Relaxed structures: Amm2 BaTiO3(010) on F-43m InP(110)

1 cell of BaTiO3(010) on 1 of InP(110), with [100] along [1-10]; the film is strained by +4.8% and +3.6% in the plane and −1.3% along its normal. The learned potential PET-MAD placed the film on the substrate, for up to three pairs of terminations. DFT then relaxed up to 6 Å on each side of the interface, with the rest of the substrate held and the rest of the film rigid, and the same atoms of each slab alone.

The strained slab of Amm2 BaTiO3(010) alone (7 Ba, 21 O and 7 Ti atoms), relaxed in r2SCAN+rVV10:
35
Lattice="4.162 0 0 0 5.886 0 0 0 32" pbc="T T F"
O 0.214 1.264 6.519
Ba 2.349 2.682 7.524
Ti 0.341 0.038 7.743
O 2.208 5.582 7.704
O 0.184 3.994 8.879
O 0.212 1.158 9.166
O 2.2 2.716 10.364
Ti 0.369 2.866 10.363
Ba 2.364 5.696 10.453
O 0.198 4.146 11.723
O 0.204 1.202 11.866
Ba 2.366 2.785 13.204
O 2.202 5.643 13.203
Ti 0.36 5.825 13.205
O 0.204 1.151 14.588
O 0.202 4.096 14.615
O 2.202 2.7 16.001
Ti 0.36 2.882 16.003
Ba 2.366 5.728 16.002
O 0.202 1.153 17.413
O 0.204 4.094 17.387
Ba 2.366 2.785 18.8
O 2.202 5.643 18.8
Ti 0.36 5.825 18.801
O 0.204 1.151 20.185
O 0.202 4.096 20.212
O 2.199 2.712 21.626
Ti 0.369 2.861 21.629
Ba 2.371 5.693 21.558
O 0.206 1.173 22.858
O 0.184 4.015 23.084
Ti 0.345 0.06 24.284
O 2.207 5.572 24.334
Ba 2.364 2.717 24.473
O 0.217 1.296 25.496
